Relaxed structures: amorphous SiO2/HfO2 with an oxide layer of 75% Cs and 25% Sc

Each slab has the added oxide between SiO2 below and HfO2 above. Learned potentials melted, quenched and relaxed it. DFT then relaxed only its middle, for up to 12 steps.

A slab (Cs6Hf24O102Sc2Si24), relaxed in r2SCAN:
158
Lattice="10.5 0 0 0 10.5 0 0 0 30" pbc="T T F"
O 7.592 0.254 5.365
O 5.003 0.852 5.355
O 8.409 8.034 5.37
O 2.281 0.068 5.641
O 10.147 10.115 5.591
O 7.334 5.437 5.742
O 4.732 4.597 5.805
O 6.743 2.852 5.91
Si 8.635 9.6 5.892
Si 6.46 1.243 6.025
O 3.147 2.494 6.108
O 2.041 4.934 6.078
Si 3.574 0.929 6.153
O 9.927 5.965 6.175
Si 8.407 6.592 6.2
Si 6.264 4.363 6.36
Si 3.355 4.049 6.493
Si 0.918 10.482 6.539
Si 0.693 5.272 6.946
O 0.814 1.424 7.262
O 8.428 9.501 7.501
O 3.861 0.274 7.629
O 6.341 0.931 7.617
O 0.218 3.897 7.611
O 7.872 6.981 7.692
O 0.94 9.397 7.743
O 5.873 8.886 7.808
O 6.105 4.55 7.992
O 3.555 4.084 8.119
O 1.153 6.205 8.174
Si 7.405 8.448 8.197
Si 5.293 10.36 8.27
Si 0.314 2.493 8.352
O 9.287 2.164 8.745
Si 4.897 4.13 9.032
Si 0.746 9.568 9.345
O 10.018 0.014 9.638
O 1.36 2.693 9.627
Si 1.472 6.823 9.573
O 5.358 0.116 9.841
O 5.314 2.757 9.765
O 3.042 7.186 9.841
O 7.343 8.434 9.83
O 0.498 8.057 9.885
Cs 8.47 4.79 9.985
O 2.085 10.111 10.082
O 4.659 5.135 10.255
O 7.56 1.561 10.442
Si 9.157 1.149 10.47
Si 5.973 1.475 10.512
O 1.034 5.577 10.483
Si 4.028 6.47 10.928
Si 1.115 2.628 11.242
O 10.026 2.323 11.333
O 5.359 7.284 11.305
Si 6.798 8.114 11.357
Si 2.247 10.409 11.678
O 9.052 0.097 11.846
O 2.135 1.533 11.873
O 8.012 7.188 11.935
O 5.468 1.371 12.047
Si 1.409 5.511 12.042
O 2.993 6.045 12.17
O 3.692 9.883 12.161
O 1.41 3.896 12.271
O 6.338 9.374 12.281
O 1.034 9.746 12.496
O 0.269 6.369 12.767
Si 5.136 10.4 12.761
Si 9.2 6.976 13.143
Si 9.972 10.015 13.057
O 9.505 8.513 13.526
Cs 4.309 3.275 14.228
O 8.636 5.943 14.162
O 4.953 0.208 14.299
O 10.023 0.439 14.345
Cs 8.744 3.097 14.465
O 7.362 10.302 15.824
Cs 2.027 0.72 15.97
Cs 1.778 7.35 16.055
Cs 7.086 7.265 16.098
Hf 5.541 0.121 16.336
Sc 9.227 0.124 16.297
O 4.714 1.912 16.72
O 9.945 1.905 16.815
O 4.528 9.003 16.781
O 10.313 9.176 16.932
O 5.917 0.176 18.399
O 8.755 0.26 18.594
O 3.269 3.783 18.639
O 0.498 3.901 18.624
O 5.754 3.859 18.612
O 0.531 7.023 18.611
O 5.748 7.13 18.64
O 3.318 0.248 18.655
Hf 9.707 2.227 18.737
O 8.467 3.869 18.652
O 8.484 7.096 18.662
O 3.259 7.159 18.666
Hf 4.601 2.08 18.79
Sc 9.79 8.753 18.796
Hf 4.571 8.899 18.856
Hf 4.593 5.479 19.14
Hf 9.833 5.492 19.171
O 0.852 1.758 19.859
O 0.88 9.137 19.999
Hf 7.303 0.204 20.08
Hf 1.914 3.704 20.122
Hf 1.885 7.247 20.144
Hf 2.1 0.214 20.23
O 6.061 1.928 20.228
Hf 7.129 3.723 20.186
Hf 7.164 7.261 20.194
O 6.053 9.027 20.284
O 3.317 2.033 20.607
O 8.559 2.024 20.583
O 0.784 5.472 20.581
O 3.275 5.456 20.65
O 6.012 5.483 20.557
O 3.343 8.935 20.611
O 8.545 8.957 20.606
O 8.525 5.479 20.704
O 2.151 0.225 22.289
O 7.399 0.228 22.302
O 2.156 3.729 22.289
O 7.405 3.733 22.3
O 2.153 7.233 22.294
O 7.4 7.235 22.306
O 4.68 0.226 22.496
O 9.928 0.226 22.498
O 4.685 3.729 22.491
O 9.932 3.731 22.495
O 4.683 7.229 22.487
O 9.929 7.23 22.494
Hf 3.571 1.977 22.773
Hf 8.819 1.978 22.784
Hf 3.569 5.478 22.772
Hf 8.817 5.479 22.787
Hf 3.566 8.977 22.775
Hf 8.813 8.979 22.789
Hf 0.908 0.225 23.879
Hf 6.153 0.226 23.887
Hf 0.909 3.727 23.878
Hf 6.154 3.727 23.884
Hf 0.904 7.227 23.88
Hf 6.149 7.228 23.887
O 2.202 1.975 24.243
O 2.203 5.474 24.247
O 5.007 1.979 24.306
O 7.449 1.98 24.255
O 10.262 1.978 24.307
O 5.006 5.481 24.304
O 7.449 5.475 24.262
O 10.261 5.481 24.309
O 2.203 8.98 24.253
O 5.006 8.975 24.306
O 7.449 8.982 24.267
O 10.26 8.975 24.311

A slab (Cs6Hf24O102Sc2Si24), relaxed in r2SCAN:
158
Lattice="10.5 0 0 0 10.5 0 0 0 30" pbc="T T F"
O 1.678 7.81 5.167
O 2.26 10.498 5.399
O 1.025 2.388 5.609
O 9.948 6.637 5.632
O 1.518 5.007 5.664
O 4.038 8.484 5.819
O 7.526 5.428 5.938
Si 1.042 6.544 5.948
Si 2.509 8.99 5.925
Si 2.102 1.363 6.274
O 3.497 2.172 6.264
O 5.747 3.474 6.339
O 5.216 6.1 6.299
O 5.687 0.768 6.424
Si 0.705 3.779 6.384
O 9.637 4.157 6.357
Si 9.001 5.64 6.486
Si 6.244 4.941 6.785
Si 4.938 7.596 6.827
Si 4.978 2.168 6.879
O 6.199 8.6 7.099
O 1.365 6.654 7.547
O 2.074 9.091 7.477
Si 6.011 10.142 7.566
O 1.629 1.094 7.823
O 0.963 3.523 7.986
O 8.922 6.267 7.978
O 7.383 0.137 8.233
O 4.189 7.248 8.195
O 9.574 1.588 8.283
O 6.573 4.87 8.392
O 4.911 2.234 8.522
Si 1.471 7.997 8.472
Si 0.591 2.062 8.626
O 4.709 10.22 8.591
O 10.448 8.305 8.899
Si 8.236 1.189 9.101
O 7.419 2.589 9.125
Si 6.046 3.43 9.137
Si 9.225 7.149 9.319
O 3.246 5.271 9.578
Si 3.66 6.844 9.654
O 2.307 7.747 9.821
O 8.149 8.195 10.001
Si 5.018 0.308 10.179
O 0.959 1.71 10.155
O 5.319 4.063 10.429
O 9.355 5.937 10.419
O 8.442 0.35 10.476
O 3.492 0.423 10.68
O 6.025 9.619 10.719
Si 3.739 4.301 10.786
Si 7.636 9.456 10.893
O 5.887 1.592 10.966
O 2.989 2.93 10.956
O 4.523 7.11 10.999
Si 2.282 1.478 11.126
O 8.145 3.415 11.458
Si 8.817 5.002 11.716
Si 6.903 2.457 12.016
O 3.44 5.106 12.158
O 7.424 5.734 12.204
Cs 0.664 8.85 12.189
Si 4.027 6.609 12.515
O 7.997 9.318 12.484
O 1.815 1.046 12.551
O 9.9 5.054 12.842
O 5.986 3.508 12.904
O 7.473 1.361 13.074
Si 6.458 5.041 13.293
O 3.103 7.576 13.325
O 5.292 6.15 13.465
Si 7.92 10.429 13.724
Cs 1.406 3.552 13.783
Cs 3.655 10.341 14.335
O 9.354 10.468 14.47
O 7.136 4.863 14.749
O 6.79 9.951 14.804
Cs 9.204 7.003 15.193
O 0.184 2.344 16.057
Cs 4.4 6.969 16.108
Hf 9.964 0.672 16.312
O 7.746 1.652 16.303
Hf 7.285 3.599 16.259
O 1.108 10.038 16.778
Hf 6.822 10.406 16.797
O 8.668 4.549 17.141
O 5.012 9.617 17.136
O 5.638 3.995 17.215
O 8.574 9.671 17.26
Cs 1.433 4.388 17.447
O 6.391 0.87 18.688
O 10.202 0.856 18.696
Hf 1.538 10.074 18.66
O 3.72 5.731 18.758
O 10.029 6.387 18.813
O 3.246 0.717 18.889
O 6.873 6.085 18.937
Hf 5.407 4.665 19.105
Hf 8.731 4.904 19.106
O 2.934 8.576 19.059
O 6.765 8.903 19.093
Hf 4.812 9.731 19.13
Sc 8.691 9.718 19.308
O 7.27 3.49 19.57
O 0.167 8.95 19.597
O 10.185 3.591 19.67
O 4.788 3.017 20.125
Hf 3.378 6.928 20.29
Hf 10.183 1.846 20.421
Hf 6.54 1.857 20.36
Hf 6.767 7.386 20.505
Sc 3.358 1.746 20.577
Hf 10.219 7.239 20.55
O 4.906 8.251 20.583
O 8.412 0.867 20.788
O 1.444 0.983 20.817
O 8.511 8.354 20.783
O 4.959 0.531 20.899
O 5.091 5.787 20.922
O 1.541 6.334 20.917
O 8.543 5.857 20.952
O 3.235 4.146 22.541
O 6.737 4.146 22.542
O 10.237 4.148 22.544
O 3.237 9.396 22.53
O 6.734 9.399 22.531
O 10.237 9.401 22.529
O 3.236 1.422 22.725
O 6.736 1.423 22.728
O 10.236 1.427 22.726
O 3.237 6.67 22.736
O 6.737 6.671 22.734
O 10.237 6.673 22.724
Hf 1.485 0.308 23.012
Hf 4.985 0.306 23.011
Hf 8.486 0.309 23.011
Hf 1.486 5.556 23.025
Hf 4.986 5.556 23.026
Hf 8.487 5.555 23.026
Hf 3.236 2.888 24.12
Hf 6.736 2.888 24.123
Hf 10.237 2.889 24.124
Hf 3.237 8.145 24.117
Hf 6.737 8.145 24.117
Hf 10.237 8.143 24.111
O 1.486 1.739 24.543
O 4.985 1.74 24.541
O 8.486 1.739 24.545
O 1.487 4.182 24.497
O 4.985 4.181 24.495
O 8.485 4.181 24.499
O 1.482 6.994 24.547
O 4.987 6.995 24.549
O 8.49 6.995 24.546
O 1.485 9.434 24.483
O 4.984 9.435 24.484
O 8.483 9.434 24.48

A slab (Cs6Hf24O102Sc2Si24), relaxed in r2SCAN:
158
Lattice="10.5 0 0 0 10.5 0 0 0 30" pbc="T T F"
O 0.426 2.668 5.244
O 5.72 2.302 5.309
O 3.056 2.138 5.366
O 8.345 2.953 5.396
O 6.562 4.777 5.875
Si 6.883 3.196 6.004
Si 9.728 3.36 6.104
Si 4.426 1.811 6.157
Si 1.737 2.535 6.2
O 10.031 4.957 6.23
O 4.343 6.039 6.199
O 3.531 8.483 6.277
O 1.696 6.511 6.378
O 4.562 0.267 6.533
Si 3.181 6.99 6.779
Si 5.746 5.693 6.923
O 1.871 3.975 6.968
Si 0.891 5.282 7.07
O 1.403 1.349 7.276
O 6.633 6.939 7.412
Si 4.098 9.515 7.4
O 4.299 2.592 7.58
O 6.863 2.815 7.599
O 9.836 2.84 7.659
O 9.449 0.381 8.134
Si 0.095 1.511 8.231
O 5.412 4.876 8.285
O 5.341 8.984 8.289
Si 5.512 3.273 8.399
O 3.284 7.019 8.414
O 7.892 8.933 8.461
O 0.522 5.616 8.608
Si 6.588 8.017 8.616
O 2.936 9.624 8.552
Si 2.728 8.247 9.334
Si 8.509 10.191 9.264
O 1.145 8.044 9.456
O 0.451 1.61 9.797
Si 0.44 6.638 9.838
O 7.319 0.589 9.908
O 5.628 2.645 9.892
O 6.327 7.482 10.095
O 9.437 7.089 10.253
O 9.587 9.77 10.549
O 3.551 8.463 10.68
Si 6.097 1.297 10.764
O 4.756 0.366 10.857
O 2.077 0.063 11.047
Si 0.587 0.674 11.129
O 1.201 5.986 11.095
Si 9.357 8.271 11.409
Si 3.541 9.931 11.408
Cs 9.199 4.021 11.631
Cs 4.115 4.735 11.57
Si 6.587 7.201 11.724
O 6.815 5.681 11.953
O 7.878 8.247 12.006
O 6.592 1.729 12.202
O 0.151 8.058 12.351
O 0.067 1.217 12.457
Si 1.137 6.682 12.639
O 5.309 7.705 12.646
O 2.671 7.193 12.845
O 3.608 9.632 12.982
Si 3.93 8.072 13.474
O 0.587 5.687 13.689
Si 7.099 2.087 13.783
O 7.775 3.489 13.845
O 8.06 0.878 14.295
O 5.709 2.096 14.7
Cs 2.007 1.257 14.812
Cs 5.847 5.227 15.028
O 3.92 7.771 15.019
O 4.766 10.299 15.515
O 8.412 9.099 15.555
Si 8.349 0.183 15.759
Cs 0.7 8.177 15.761
Cs 9.84 3.877 15.864
Si 5.492 1.104 16.005
O 6.957 0.604 16.582
O 9.57 0.752 16.638
Sc 4.165 8.848 16.784
O 9.307 6.507 17.009
O 2.597 10.035 16.96
O 6.12 7.102 17.126
Sc 7.92 7.906 17.071
O 4.962 1.793 17.374
O 0.914 1.878 18.436
O 3.824 7.532 18.432
O 7.908 9.736 18.536
O 7.772 4.687 18.626
O 4.563 10.014 18.637
Hf 2.449 0.495 18.678
O 7.955 1.904 18.699
O 0.941 4.695 18.661
O 4.358 4.904 18.718
O 0.937 7.195 18.69
O 0.73 9.873 18.746
Hf 6.285 0.745 18.801
Hf 9.674 0.769 18.806
Hf 6.163 6.033 18.888
Hf 9.693 6.048 18.96
O 7.922 7.149 18.98
Hf 2.576 6.081 19.146
O 2.899 2.248 19.879
O 5.949 2.251 20.096
Hf 0.977 3.272 20.068
Hf 7.919 3.381 20.145
Hf 4.415 3.521 20.235
Hf 4.313 8.663 20.18
O 9.753 2.238 20.308
O 5.933 7.481 20.298
Hf 0.848 8.568 20.255
Hf 7.886 8.664 20.286
O 9.686 7.476 20.511
O 2.619 10.014 20.535
O 9.593 4.72 20.602
O 2.626 7.425 20.646
O 6.214 10.049 20.614
O 9.529 10.037 20.63
O 2.614 4.706 20.698
O 6.166 4.753 20.68
O 0.875 3.621 22.323
O 4.377 3.621 22.32
O 7.885 3.619 22.324
O 0.875 8.872 22.313
O 4.376 8.873 22.313
O 7.88 8.868 22.315
O 0.875 0.899 22.507
O 4.379 0.899 22.509
O 7.878 0.896 22.505
O 0.873 6.146 22.515
O 4.375 6.145 22.517
O 7.877 6.145 22.516
Hf 2.623 5.031 22.806
Hf 6.125 5.033 22.807
Hf 9.625 5.028 22.81
Hf 2.625 10.284 22.793
Hf 6.127 10.282 22.797
Hf 9.626 10.278 22.793
Hf 0.875 2.364 23.903
Hf 4.378 2.367 23.902
Hf 7.878 2.361 23.902
Hf 0.874 7.62 23.899
Hf 4.373 7.621 23.9
Hf 7.876 7.618 23.902
O 2.626 1.217 24.322
O 6.13 1.217 24.325
O 9.624 1.212 24.323
O 2.627 3.658 24.277
O 6.125 3.659 24.277
O 9.626 3.655 24.285
O 2.623 6.471 24.33
O 6.125 6.473 24.329
O 9.623 6.469 24.332
O 2.622 8.912 24.265
O 6.122 8.913 24.271
O 9.626 8.91 24.271

A slab (Cs6Hf24O102Sc2Si24), relaxed in r2SCAN:
158
Lattice="10.5 0 0 0 10.5 0 0 0 30" pbc="T T F"
O 8.34 2.939 5.193
O 9.342 5.638 5.432
O 2.795 9.296 5.623
O 4.373 0.968 5.781
O 0.444 3.66 5.791
O 0.24 7.899 5.756
Si 9.357 4.074 5.879
O 2.63 5.498 5.897
O 7.881 7.636 6.153
O 5.598 9.187 6.203
O 5.832 3.13 6.321
Si 9.432 7.019 6.3
Si 4.148 9.952 6.328
O 2.979 3.093 6.398
Si 1.805 4.212 6.523
O 5.072 6.774 6.49
Si 1.552 8.604 6.496
Si 4.413 2.364 6.629
Si 7.42 2.819 6.601
Si 6.339 7.835 6.767
Si 3.541 6.37 6.945
O 8.438 3.956 7.277
O 2.469 7.542 7.36
O 0.802 9.751 7.359
O 7.462 1.465 7.534
O 9.897 6.681 7.84
O 3.784 10.035 7.921
O 1.189 4.68 7.979
O 4.423 2.023 8.217
O 3.766 5.393 8.22
O 6.7 7.83 8.345
Si 0.62 0.262 8.598
O 9.77 1.144 8.585
O 1.883 1.278 8.599
Si 3.447 0.871 8.782
Si 0.252 5.694 8.84
Si 8.202 1.289 8.989
O 8.084 2.749 9.707
O 9.621 4.931 9.725
Si 4.249 5.602 9.746
O 5.858 5.81 9.765
Si 6.585 7.27 9.847
O 1.149 6.421 9.938
O 0.698 9.867 9.977
O 7.569 0.273 10.097
O 3.744 1.167 10.349
O 3.66 6.867 10.539
O 8.02 6.945 10.531
O 3.712 4.346 10.572
O 5.722 8.367 10.663
O 3.103 9.3 10.732
O 5.789 2.964 10.993
Si 8.841 5.624 10.966
Si 7.389 3.052 11.13
Si 4.2 8.237 11.264
Si 1.591 9.448 11.344
Cs 0.534 2.352 11.391
Si 4.665 1.861 11.464
Si 1.067 6.366 11.564
O 7.909 4.496 11.667
Si 7.231 0.364 11.791
O 10.011 6.039 12.024
O 1.342 7.891 11.988
O 5.597 0.672 12.07
O 7.885 1.887 12.152
Si 3.446 4.368 12.185
O 1.918 5.102 12.195
O 3.618 2.719 12.444
O 1.282 10.451 12.497
O 7.775 9.734 12.691
O 4.198 8.167 12.831
O 4.288 5.149 13.264
Sc 3.36 6.861 14.116
Cs 9.951 8.705 14.221
Cs 10.208 4.157 14.938
O 1.642 6.354 14.859
Cs 6.289 8.949 15.056
Cs 5.926 3.615 15.403
Cs 2.423 0.102 15.662
O 3.698 7.738 15.77
Hf 2.105 6.842 16.795
O 0.771 8.393 16.838
O 4.052 2.155 16.944
O 3.808 5.086 17.005
O 0.856 2.357 17.096
O 1.039 5.035 17.192
Sc 2.579 3.483 17.269
O 9.017 0.032 18.313
O 6.183 10.471 18.324
O 6.018 3.543 18.408
O 9.108 3.53 18.446
O 8.957 6.882 18.363
O 6.07 7.016 18.395
O 3.501 7.293 18.429
O 3.693 10.352 18.469
O 0.996 0.054 18.59
Hf 10.292 1.677 18.627
Hf 4.936 1.675 18.723
Hf 10.447 8.794 18.71
Hf 4.913 5.301 18.755
Hf 10.221 5.302 18.77
O 0.935 6.93 18.821
Hf 5.031 8.777 18.858
O 3.32 3.508 19.178
Hf 7.687 0.014 19.896
Hf 7.61 3.501 19.925
Hf 7.633 6.998 19.923
Hf 2.436 0.037 20.015
O 6.58 1.752 20.089
O 1.335 2.097 20.109
O 6.571 5.251 20.147
Hf 2.43 7.063 20.112
O 1.294 4.808 20.159
O 6.536 8.772 20.208
O 9.055 8.743 20.341
O 1.306 8.818 20.283
O 9.082 1.716 20.401
Si 2.191 3.47 20.384
O 3.901 1.499 20.493
O 9.063 5.282 20.466
O 3.893 5.575 20.473
O 3.82 8.753 20.499
O 2.655 0.008 22.101
O 7.906 0.007 22.091
O 2.655 3.506 22.1
O 7.907 3.506 22.09
O 2.656 7.005 22.101
O 7.907 7.006 22.09
O 5.181 0.002 22.296
O 10.433 0.001 22.292
O 5.181 3.502 22.296
O 10.434 3.503 22.291
O 5.181 7.001 22.294
O 10.434 7.003 22.289
Hf 4.068 1.752 22.587
Hf 9.32 1.752 22.576
Hf 4.068 5.251 22.587
Hf 9.32 5.253 22.575
Hf 4.069 8.752 22.586
Hf 9.321 8.752 22.575
Hf 1.403 0.001 23.683
Hf 6.657 0.001 23.677
Hf 1.403 3.501 23.683
Hf 6.657 3.501 23.677
Hf 1.402 7.001 23.683
Hf 6.657 7.001 23.676
O 7.95 1.754 24.048
O 7.95 5.254 24.046
O 7.949 8.753 24.045
O 0.257 1.752 24.103
O 2.697 1.755 24.06
O 5.51 1.751 24.108
O 0.256 5.253 24.105
O 2.697 5.252 24.059
O 5.51 5.252 24.108
O 0.256 8.751 24.105
O 2.698 8.754 24.057
O 5.51 8.751 24.108

A slab (Cs6Hf24O102Sc2Si24), relaxed in r2SCAN:
158
Lattice="10.5 0 0 0 10.5 0 0 0 30" pbc="T T F"
O 6.88 1.986 5.221
O 9.453 3.037 5.211
O 0.9 5.006 5.315
O 8.8 5.603 5.436
O 7.811 8.13 5.456
O 8.746 0.333 5.594
O 3.539 5.602 5.613
O 6.226 5.941 5.715
Si 8.409 1.913 5.797
Si 9.922 4.499 5.831
O 1.839 7.519 5.825
O 4.389 0.881 5.874
O 4.967 3.49 5.92
Si 5.539 1.998 6.144
Si 2.026 5.938 6.078
Si 7.684 6.596 6.058
O 10.185 8.838 6.144
O 2.057 10.131 6.126
Si 4.941 5.082 6.231
Si 8.664 9.329 6.205
Si 1.22 8.806 6.568
Si 3.386 0.126 6.915
O 8.416 2.32 7.368
O 10.035 4.465 7.46
O 3.985 9.291 7.601
O 5.978 1.661 7.69
O 1.813 5.718 7.679
O 7.998 6.759 7.672
O 8.048 9.364 7.725
O 4.933 5.23 7.834
O 3.024 1.074 8.159
O 1.264 8.725 8.19
O 1.68 3.224 8.257
Si 0.859 4.606 8.374
O 5.887 7.891 8.383
Si 7.259 2.281 8.484
Si 7.469 8.053 8.524
Si 4.512 8.521 8.902
Si 2.824 2.4 9.038
O 6.742 3.705 9.097
Si 5.268 4.404 9.162
O 4.197 3.202 9.276
O 9.893 10.232 9.273
O 3.552 7.295 9.403
Si 0.656 9.241 9.567
O 7.902 1.498 9.748
O 0.466 4.924 9.907
O 7.927 8.029 10.034
O 4.804 9.408 10.238
Si 9.095 0.602 10.376
O 5.131 5.413 10.426
O 1.697 10.12 10.433
O 2.353 2.083 10.546
O 0.203 8.012 10.49
Si 3.839 6.4 10.741
O 10.296 1.402 11.152
O 2.673 5.374 11.161
Si 1.42 0.99 11.253
Si 1.099 4.992 11.422
Si 7.859 8.627 11.529
O 8.335 10.185 11.469
O 4.119 7.457 11.935
Si 4.846 8.967 11.856
Si 10.479 7.74 12.081
O 6.414 8.495 12.156
O 0.854 3.695 12.293
O 0.514 6.244 12.302
O 8.893 7.778 12.417
Cs 5.878 2.083 12.473
O 1.71 0.832 12.823
O 4.446 10.072 12.861
O 0.714 8.855 12.959
Hf 10.3 2.527 13.66
O 8.475 3.08 13.794
Si 1.04 10.184 13.882
O 10.25 0.55 14.324
Cs 6.336 7.032 14.923
O 2.01 9.709 15.04
Cs 1.737 6.261 15.056
O 0.2 3.516 15.198
O 9.144 6.228 15.326
Sc 8.763 4.337 15.501
O 6.93 4.49 16.429
Cs 4.81 10.407 16.391
O 10.405 8.427 16.507
Hf 1.463 9.518 17.037
Cs 8.497 0.65 17.186
Hf 9.383 6.921 17.177
O 7.738 8.001 17.268
O 2.314 0.795 17.361
O 9.314 4.671 17.442
Cs 3.855 3.749 17.579
O 2.644 8.165 17.677
Hf 7.283 4.661 18.382
O 0.383 6.416 18.746
O 6.383 2.922 18.814
O 1.345 3.017 18.795
O 5.907 6.238 18.811
O 0.436 10.145 18.816
O 5.963 9.591 18.9
Hf 10.477 4.309 19.148
O 8.423 6.254 19.237
Hf 7.056 7.966 19.184
Hf 1.817 1.165 19.289
Sc 2.229 7.329 19.49
O 8.684 3.668 19.731
O 3.223 5.642 19.722
O 3.573 0.637 19.865
O 8.539 1.026 20.227
O 8.739 8.519 20.221
O 3.736 8.126 20.458
Hf 7.181 2.555 20.59
Hf 4.853 6.212 20.619
Hf 4.859 9.869 20.561
Hf 9.845 10.185 20.624
Hf 9.83 6.754 20.692
O 0.396 4.987 20.946
O 6.142 4.578 21.046
O 0.76 8.086 20.987
O 0.847 0.966 21.068
O 6.042 1.003 21.137
O 6.138 7.941 21.056
O 4.721 2.85 22.73
O 9.97 2.845 22.721
O 4.721 6.35 22.729
O 9.969 6.348 22.721
O 9.971 9.85 22.725
O 4.722 9.852 22.729
O 2.001 2.851 22.917
O 7.25 2.852 22.923
O 2 6.349 22.921
O 7.25 6.353 22.929
O 2.002 9.848 22.92
O 7.251 9.854 22.924
Hf 0.886 1.099 23.202
Hf 6.136 1.103 23.212
Hf 0.888 4.598 23.203
Hf 6.138 4.602 23.213
Hf 0.888 8.099 23.205
Hf 6.139 8.103 23.212
Hf 3.472 2.849 24.312
Hf 8.726 2.849 24.31
Hf 3.474 6.348 24.313
Hf 8.728 6.35 24.313
Hf 3.474 9.849 24.312
Hf 8.725 9.852 24.312
O 2.329 1.102 24.728
O 4.771 1.099 24.689
O 7.58 1.103 24.737
O 10.024 1.1 24.682
O 2.329 4.599 24.734
O 4.772 4.601 24.688
O 7.582 4.6 24.739
O 10.024 4.598 24.678
O 2.33 8.1 24.735
O 4.772 8.099 24.685
O 7.582 8.106 24.739
O 10.024 8.095 24.681

A slab (Cs6Hf24O102Sc2Si24), relaxed in r2SCAN:
158
Lattice="10.5 0 0 0 10.5 0 0 0 31" pbc="T T F"
O 8.882 0.385 5.426
O 0.942 1.291 5.519
O 0.524 9.231 5.648
O 6.196 0.616 5.738
O 3.593 0.827 5.653
O 0.556 6.672 5.88
Si 10.387 0.167 6.006
O 7.774 2.646 6.219
O 2.601 3.229 6.161
Si 7.65 1.052 6.271
Si 2.325 1.642 6.262
O 9.667 4.363 6.377
O 2.803 8.039 6.385
Si 1.197 8.036 6.501
Si 4.857 0.524 6.636
O 7.023 5.058 6.642
O 5.389 7.23 6.568
Si 0.125 5.529 6.946
Si 8.195 3.984 6.998
O 4.294 5.002 6.973
Si 5.708 5.776 7.229
Si 4.173 8.086 7.245
O 4.696 9.592 7.338
Si 2.924 4.26 7.376
O 10.269 0.291 7.616
O 1.544 5.079 7.606
O 7.701 0.554 7.823
O 2.305 1.253 7.865
O 4.858 1.587 7.894
O 9.619 6.216 8.04
O 0.794 8.129 8.098
O 8.791 8.791 8.52
Si 8.999 10.402 8.526
O 8.339 3.732 8.594
O 3.883 7.493 8.739
Si 3.509 1.893 8.772
O 3.242 3.494 8.781
O 5.988 5.991 8.817
Si 9.894 7.629 8.777
Si 4.879 6.691 9.768
O 9.036 0.45 10.036
Si 8.789 3.9 10.139
O 10.385 4.457 10.226
O 3.715 1.398 10.316
O 3.765 5.673 10.332
O 10.136 7.268 10.337
O 6.327 1.757 10.562
Cs 2.127 9.209 10.558
O 5.664 7.549 10.848
O 6.887 9.894 10.791
O 8.521 2.632 11.022
O 8.328 5.323 10.95
Si 7.71 0.933 11.06
Si 9.909 5.809 11.052
Si 4.968 1.899 11.409
O 4.61 3.5 11.529
Si 3.663 4.769 11.659
Si 6.047 8.889 11.72
Cs 0.627 1.787 11.946
O 2.153 4.394 12.109
O 4.54 9.454 12.132
O 0.098 5.975 12.502
O 7.991 0.795 12.669
O 4.26 5.766 12.776
O 5.162 1.389 12.914
O 6.77 8.702 13.14
Si 1.124 4.935 13.313
O 2.364 10.492 13.288
Si 3.656 9.634 13.524
Cs 7.215 4.133 13.583
O 3.183 8.062 13.807
Sc 6.623 0.036 13.967
Si 3.554 6.526 14.015
O 0.374 3.806 14.076
O 2.107 5.812 14.304
Cs 10.241 9.308 14.368
O 4.59 9.995 14.854
O 4.695 6.238 15.099
Cs 2.913 2.465 15.274
O 7.501 10.397 15.73
Si 4.761 6.264 16.713
O 2.217 10.457 16.718
Hf 4.043 9.693 16.85
O 3.97 7.686 17.081
O 3.941 4.982 17.243
Cs 0.367 5.446 17.247
O 6.3 6.227 17.154
O 9.811 9.831 17.157
Hf 7.856 10.056 17.627
O 5.706 10.23 17.837
O 1.345 8.084 18.309
Hf 0.912 9.902 18.262
O 8.188 1.295 18.642
O 4.995 2.412 18.631
O 7.943 8.103 18.852
O 3.326 9.788 18.889
O 2.258 2.895 19.062
Hf 3.796 4.143 19.09
O 8.289 4.607 19.055
Hf 6.748 6.356 19.134
O 2.477 5.868 19.292
Hf 3.234 7.786 19.251
Hf 6.866 2.895 19.367
O 5.139 7.337 19.517
Sc 4.783 0.641 19.654
O 5.742 4.601 19.685
O 9.981 9.734 19.921
O 6.456 1.281 20.507
Hf 8.786 0.897 20.741
O 0.157 1.56 20.734
O 10.334 6.625 20.709
Hf 8.953 8.17 20.678
Hf 9.14 4.795 20.889
O 3.404 1.174 21.022
Hf 1.833 2.521 20.981
O 8.063 2.986 21.104
O 3.232 4.345 21.115
O 7.674 6.369 21.059
O 0.558 4.232 21.179
Hf 1.737 5.929 21.171
O 2.816 7.784 21.167
O 7.765 9.683 21.289
O 5.168 9.727 22.274
O 5.113 6.263 22.437
O 5.175 2.775 22.461
O 8.557 1.056 22.832
O 8.663 7.943 22.825
O 8.569 4.642 22.855
Hf 4.093 8.075 22.922
Hf 4.154 0.957 22.964
O 2.626 2.693 22.97
Hf 4.221 4.493 22.999
O 2.626 6.121 22.989
O 2.788 9.764 23.059
Hf 7.074 2.755 23.238
Hf 7.074 6.258 23.238
Hf 7.074 9.756 23.241
O 6.184 1.005 23.863
O 0.159 2.746 23.895
O 6.186 4.506 23.856
O 0.158 6.251 23.897
O 6.183 8.006 23.865
O 0.158 9.75 23.906
Hf 9.596 1.004 24.611
Hf 9.598 4.504 24.598
Hf 9.596 8.004 24.607
O 3.236 1.002 24.784
Hf 1.91 2.751 24.831
O 3.238 4.506 24.783
Hf 1.911 6.252 24.833
O 3.24 8.004 24.794
Hf 1.911 9.749 24.836
O 8.382 2.753 24.957
O 8.38 6.248 24.953
O 8.379 9.75 24.964
O 0.871 1.004 25.68
O 0.871 4.499 25.671
O 0.87 7.998 25.678
